Relaxed point defects in CaO (Fm-3m)

Each is one defect in a periodic cell, named by the atoms that it adds and removes. Nearby atoms may have rearranged, and its site needn't be the most stable one. Unless it was free, the lattice is the bulk crystal's, which may come from another functional.

Ca in place of one O atom (Ca28O26, charge +3, atomic moments summing to 0.3 μB), loosely relaxed in r2SCAN:
54
Lattice="-7.1919 0 7.1919 0 7.1919 7.1919 -7.1919 7.1919 0" pbc="T T T"
O -2.462 2.418 2.415
O -4.775 4.729 2.416
Ca -7.186 4.8 2.421
Ca -9.585 7.199 2.42
O -7.12 7.264 2.419
Ca -0.349 2.649 2.639
Ca -4.541 6.842 2.641
O -4.773 2.42 4.727
Ca -7.186 2.425 4.796
Ca -9.568 4.816 4.812
O -7.157 4.812 4.81
Ca -4.791 4.816 4.814
O -2.391 4.802 4.794
Ca -11.959 7.199 4.796
O -9.572 7.227 4.809
Ca -7.177 7.208 4.838
O -4.764 7.213 4.822
Ca -9.569 9.594 4.813
O -7.171 9.621 4.821
Ca -4.765 9.62 4.917
Ca -4.552 2.641 6.844
Ca -0.138 7.055 7.051
Ca -9.585 2.424 7.195
Ca -11.96 4.8 7.195
O -9.571 4.812 7.226
Ca -7.177 4.844 7.202
O -4.764 4.826 7.208
Ca -9.54 7.207 7.201
O -7.168 7.216 7.211
Ca -4.78 7.219 7.215
O -2.385 7.213 7.21
O -9.559 9.619 7.208
Ca -7.166 9.604 7.215
O -4.77 9.615 7.195
Ca -9.556 12.019 7.215
O -7.171 11.999 7.21
O -7.112 2.422 7.268
O -11.962 7.27 7.267
Ca -12.996 8.578 8.586
Ca -9.567 4.818 9.59
O -7.172 4.828 9.617
Ca -4.766 4.918 9.615
O -9.556 7.213 9.616
Ca -7.166 7.219 9.6
O -4.771 7.198 9.61
Ca -9.465 9.619 9.615
O -7.186 9.614 9.61
Ca -4.802 9.581 9.579
O -9.579 11.997 9.597
Ca -9.554 7.22 12.019
O -7.169 7.216 11.996
O -9.578 9.601 11.994
Ca -14.356 12.022 12.019
O -11.975 11.998 11.994

Ca in place of one O atom (Ca28O26, charge +1, atomic moments summing to 0.5 μB), loosely relaxed in r2SCAN:
54
Lattice="-7.1919 0 7.1919 0 7.1919 7.1919 -7.1919 7.1919 0" pbc="T T T"
Ca -4.785 2.408 2.403
O -2.434 2.425 2.414
Ca -7.178 4.8 2.425
O -4.768 4.758 2.416
Ca -9.584 7.207 2.425
O -7.175 7.214 2.453
Ca -0.245 2.657 2.644
Ca -4.544 6.94 2.638
Ca -7.18 2.421 4.797
O -4.766 2.429 4.758
Ca -9.568 4.816 4.813
O -7.164 4.814 4.814
Ca -4.788 4.811 4.814
O -2.383 4.807 4.809
Ca -11.961 7.206 4.799
O -9.569 7.221 4.813
Ca -7.176 7.207 4.845
Ca -9.572 9.595 4.813
O -4.751 7.191 4.854
O -7.189 9.633 4.858
Ca -4.769 9.612 4.883
Ca -4.536 2.659 6.967
Ca -0.147 7.054 7.037
O -7.219 2.384 7.147
Ca -9.582 2.422 7.2
Ca -11.96 4.803 7.199
O -9.569 4.814 7.22
Ca -7.156 4.806 7.225
O -4.733 4.886 7.168
O -11.977 7.186 7.161
Ca -9.567 7.223 7.22
O -7.169 7.213 7.214
Ca -4.776 7.222 7.219
O -2.387 7.207 7.208
O -9.501 9.644 7.175
Ca -7.16 9.609 7.221
O -4.774 9.613 7.213
Ca -9.552 12.024 7.221
O -7.175 12.002 7.21
Ca -13.058 8.522 8.505
Ca -9.568 4.814 9.594
O -7.22 4.879 9.649
Ca -4.788 4.877 9.599
O -9.512 7.168 9.642
Ca -7.165 7.219 9.603
O -4.769 7.226 9.606
Ca -9.505 9.596 9.603
O -7.161 9.615 9.605
O -9.567 12.007 9.599
Ca -9.555 7.22 12.016
O -7.174 7.208 11.987
O -9.578 9.603 11.997
Ca -14.354 12.025 12.019
O -11.973 12.001 12.002

Ca in place of one O atom (Ca28O26, charge -1, atomic moments summing to 0.5 μB), loosely relaxed in r2SCAN:
54
Lattice="-7.1919 0 7.1919 0 7.1919 7.1919 -7.1919 7.1919 0" pbc="T T T"
Ca -2.404 2.404 0.001
O -2.461 2.412 2.407
O -4.784 4.729 2.413
Ca -7.194 4.787 2.409
O -7.254 7.137 2.375
Ca -9.596 7.192 2.408
Ca -0.221 2.619 2.589
Ca -4.582 6.953 2.587
O -4.787 2.407 4.74
Ca -7.19 2.402 4.797
Ca -9.58 4.806 4.806
O -7.179 4.799 4.8
Ca -4.799 4.806 4.797
O -2.393 4.791 4.795
Ca -11.98 7.194 4.798
O -9.583 7.207 4.797
Ca -7.161 7.224 4.779
Ca -9.576 9.581 4.795
Ca -4.797 9.58 4.85
O -4.742 7.148 4.877
O -7.229 9.638 4.874
Ca -4.571 2.629 6.966
O -7.272 2.392 7.147
O -4.739 4.893 7.146
O -11.98 7.11 7.142
Ca -0.109 7.077 7.095
Ca -11.976 4.786 7.19
O -9.584 4.798 7.2
Ca -7.162 4.781 7.222
Ca -9.596 7.22 7.217
O -7.181 7.201 7.198
Ca -4.789 7.207 7.203
O -2.401 7.198 7.195
O -9.498 9.644 7.151
Ca -7.178 9.593 7.205
O -4.795 9.594 7.215
Ca -9.564 12.012 7.206
O -7.185 11.984 7.193
Ca -12.996 8.573 8.559
Ca -9.581 4.802 9.592
Ca -4.805 4.846 9.581
O -7.237 4.879 9.648
O -9.504 7.144 9.638
Ca -7.181 7.204 9.595
O -4.789 7.209 9.596
Ca -9.542 9.577 9.582
O -7.177 9.596 9.595
Ca -4.8 9.582 9.588
O -9.583 11.992 9.597
Ca -9.568 7.199 12.009
O -7.182 7.199 11.989
O -9.583 9.59 11.991
Ca -14.373 12.009 12.013
O -11.986 11.992 11.994

Ca in place of one O atom (Ca28O26, charge -3, atomic moments summing to 0.5 μB), loosely relaxed in r2SCAN:
54
Lattice="-7.1919 0 7.1919 0 7.1919 7.1919 -7.1919 7.1919 0" pbc="T T T"
Ca -2.395 0 2.396
Ca -4.792 2.4 2.397
O -2.428 2.405 2.396
Ca -0.11 2.391 2.397
Ca -7.189 4.8 2.396
O -4.787 4.764 2.396
O -7.27 7.117 2.397
Ca -4.801 7.091 2.396
Ca -7.191 2.401 4.795
O -4.792 2.4 4.756
O -7.181 4.789 4.786
Ca -4.793 4.801 4.794
O -2.401 4.79 4.793
Ca -11.984 7.192 4.794
O -9.596 7.203 4.786
Ca -7.168 7.217 4.766
Ca -9.585 9.59 4.794
O -4.781 7.128 4.862
O -7.253 9.604 4.857
Ca -4.792 9.592 4.912
O -7.253 2.411 7.128
Ca -4.792 2.4 7.073
O -4.805 4.865 7.123
O -11.973 7.128 7.122
O -9.524 9.581 7.128
Ca -9.586 2.399 7.19
Ca -11.985 4.801 7.19
O -9.592 4.791 7.193
Ca -7.175 4.781 7.201
Ca -14.36 7.215 7.22
Ca -9.603 7.21 7.201
O -7.185 7.2 7.193
Ca -4.792 7.191 7.19
O -2.404 7.204 7.198
Ca -7.191 9.591 7.19
O -4.792 9.592 7.228
Ca -9.608 11.968 7.22
O -7.181 11.979 7.198
Ca -9.585 4.803 9.59
O -7.252 4.858 9.587
Ca -4.783 4.9 9.588
O -9.523 7.134 9.588
Ca -7.191 7.189 9.589
O -4.798 7.227 9.588
Ca -11.985 9.593 9.587
Ca -9.475 9.601 9.588
O -7.156 9.587 9.589
O -9.506 12.068 9.589
Ca -9.603 7.208 11.975
O -7.185 7.201 11.985
O -9.523 9.579 12.049
Ca -14.367 11.974 11.974
Ca -9.609 11.966 11.959
O -11.996 12.057 12.054
